Relaxed point defects in YWO4 (Cmmm)

Each is one defect in a periodic cell, named by the atoms that it adds and removes. Nearby atoms may have rearranged, and its site needn't be the most stable one. Unless it was free, the lattice is the bulk crystal's, which may come from another functional.

One O vacancy (O63W16Y16), relaxed in r2SCAN+U:
95
Lattice="6.79 0 -6.6158 6.79 0 6.6158 13.58 -13.9668 0" pbc="T T T"
O 18.866 -13.876 -5.07
O 18.481 -10.561 -5.075
O 11.696 -3.575 -5.087
O 12.066 -6.897 -5.04
O 15.11 -6.981 -4.919
O 8.685 -3.558 -4.865
O 21.876 -13.901 -4.83
O 15.466 -10.553 -4.838
O 13.463 -9.258 -3.358
O 17.086 -8.147 -3.404
O 6.693 -2.267 -3.378
Y 17.121 -10.39 -3.306
Y 13.494 -6.998 -3.314
O 10.257 -5.734 -3.285
Y 10.331 -3.447 -3.321
O 10.294 -1.211 -3.347
Y 6.642 -0.003 -3.296
O 17.081 -12.702 -3.248
O 20.283 -11.709 -3.239
O 13.497 -4.73 -3.25
O 15.461 -10.398 -1.769
W 10.174 -6.915 -1.757
O 8.693 -3.414 -1.772
O 8.297 -0.066 -1.757
W 23.765 -13.951 -1.663
W 16.976 -13.932 -1.661
O 15.076 -7.124 -1.743
W 16.97 -6.947 -1.676
W 6.794 -3.505 -1.657
W 13.584 -3.507 -1.656
W 13.578 -10.49 -1.643
W 20.369 -10.492 -1.643
O 12.051 -7.09 -1.571
O 11.68 -10.373 -1.508
O 18.484 -10.414 -1.531
O 18.864 -7.139 -1.526
O 11.683 -3.435 -1.547
O 4.928 -3.339 -1.531
O 5.283 -0.053 -1.523
O 12.072 -0.06 -1.525
O 13.687 -11.71 -0.05
O 10.084 -5.816 -0.116
O 6.897 -4.725 -0.066
O 13.696 -4.727 -0.067
O 16.863 -12.737 -0.035
O 23.656 -12.717 -0.048
O 20.485 -11.711 -0.048
Y 16.823 -10.482 0.005
Y 23.618 -10.515 0.019
Y 6.875 -6.995 -0.007
Y 13.711 -6.999 -0.004
O 16.866 -5.767 -0.048
Y 10.045 -3.485 -0.004
Y 16.841 -3.505 -0.02
Y 0.149 -0.01 0.011
Y 6.936 -0.009 0.013
O 13.689 -9.261 0.069
O 20.472 -9.261 0.069
O 16.867 -8.249 0.094
O 6.923 -2.267 0.066
O 13.658 -2.267 0.061
O 3.285 -1.222 0.056
O 10.083 -1.217 0.066
O 18.863 -13.897 1.55
O 18.477 -10.566 1.543
W 10.179 -7.122 1.464
O 12.055 -6.953 1.505
O 11.694 -3.588 1.532
W 16.958 -7.015 1.603
W 13.584 -3.487 1.649
W 3.393 0 1.643
W 23.767 -13.947 1.663
W 13.586 -10.477 1.664
W 20.361 -10.475 1.662
W 6.795 -3.486 1.651
O 21.878 -13.883 1.782
O 15.47 -10.56 1.783
O 15.067 -6.906 1.774
O 8.686 -3.577 1.765
O 17.057 -8.204 3.22
O 6.666 -2.268 3.241
Y 17.124 -10.455 3.321
O 13.463 -9.26 3.259
Y 13.391 -6.997 3.304
Y 10.336 -3.452 3.302
O 10.302 -1.185 3.266
Y 6.644 -0.003 3.319
O 17.079 -12.728 3.366
O 20.245 -11.707 3.38
O 13.479 -4.727 3.371
O 10.31 -5.578 3.671
O 15.478 -10.375 4.873
O 15.088 -7.114 4.869
O 8.663 -3.34 4.851
O 8.297 -0.058 4.854

One W vacancy (O64W15Y16, net moment 2 μB), relaxed in r2SCAN+U:
95
Lattice="6.79 0 -6.6158 6.79 0 6.6158 13.58 -13.9668 0" pbc="T T T"
O 18.846 -13.766 -4.995
O 15.462 -10.451 -4.967
O 18.488 -10.451 -4.967
O 8.143 -0.301 -4.984
O 12.071 -7.06 -4.943
O 15.088 -7.039 -4.938
O 8.668 -3.33 -4.943
O 11.702 -3.33 -4.943
O 13.524 -4.783 -3.537
Y 20.56 -13.927 -3.359
O 16.975 -12.695 -3.382
O 10.185 -5.732 -3.351
O 20.41 -11.666 -3.294
Y 16.975 -10.423 -3.313
O 13.566 -9.242 -3.339
Y 13.582 -7.07 -3.286
Y 10.185 -3.493 -3.277
O 16.975 -8.154 -3.235
O 6.784 -2.313 -3.199
O 10.185 -1.454 -2.608
W 16.975 -13.902 -1.837
O 5.287 -0.043 -1.84
W 23.765 -13.872 -1.707
W 13.578 -10.484 -1.659
W 20.372 -10.484 -1.659
O 15.463 -10.365 -1.679
O 18.487 -10.365 -1.679
W 10.185 -6.962 -1.617
O 12.08 -6.872 -1.632
O 15.078 -6.89 -1.633
W 16.975 -6.948 -1.622
O 15.356 -3.847 -1.607
O 8.654 -3.744 -1.598
O 11.716 -3.744 -1.598
W 6.81 -3.39 -1.617
W 13.56 -3.39 -1.617
O 21.887 -13.942 -1.509
O 3.395 -1.691 -1.175
O 16.975 -12.684 -0.537
Y 13.777 -13.927 0.002
Y 20.173 -13.927 0.002
O 23.765 -12.668 -0.003
O 13.629 -11.665 -0.027
O 20.321 -11.665 -0.027
Y 16.975 -10.491 -0.018
Y 10.185 -10.415 -0.01
O 13.583 -9.243 0.017
O 20.367 -9.243 0.017
O 10.185 -8.161 -0.024
O 16.975 -8.189 -0.042
Y 13.577 -7.072 0.021
Y 20.373 -7.072 0.021
Y 3.395 -3.447 0.037
O 6.821 -2.315 -0.035
O 13.549 -2.315 -0.035
O 10.185 -5.707 0.095
O 16.975 -5.717 0.085
Y 10.185 -3.482 0.05
O 10.185 -1.242 0.164
O 6.812 -4.787 0.314
O 13.558 -4.787 0.314
W 23.765 -13.947 1.52
O 21.894 -13.766 1.621
W 13.587 -10.48 1.649
O 15.488 -10.459 1.64
O 18.462 -10.459 1.64
W 20.363 -10.48 1.649
O 5.437 -0.301 1.632
O 15.089 -7.06 1.673
O 12.072 -7.039 1.678
W 16.975 -6.951 1.675
W 10.185 -6.901 1.709
W 6.79 -3.596 1.694
W 13.58 -3.596 1.694
O 8.657 -3.358 1.738
O 11.713 -3.358 1.738
O 10.185 -1.208 2.935
O 13.636 -4.783 3.079
Y 20.18 -13.927 3.257
O 20.33 -11.666 3.322
Y 16.975 -10.412 3.298
O 13.594 -9.242 3.277
Y 13.578 -7.07 3.33
O 10.185 -5.674 3.278
O 16.975 -8.174 3.395
O 6.796 -2.313 3.417
Y 10.185 -3.325 3.476
O 16.975 -12.603 3.678
O 8.293 -0.043 4.775
O 15.463 -10.365 4.97
O 18.487 -10.365 4.97
O 12.082 -6.89 4.983
O 15.08 -6.872 4.984
O 11.804 -3.847 5.009
O 18.853 -13.942 5.107
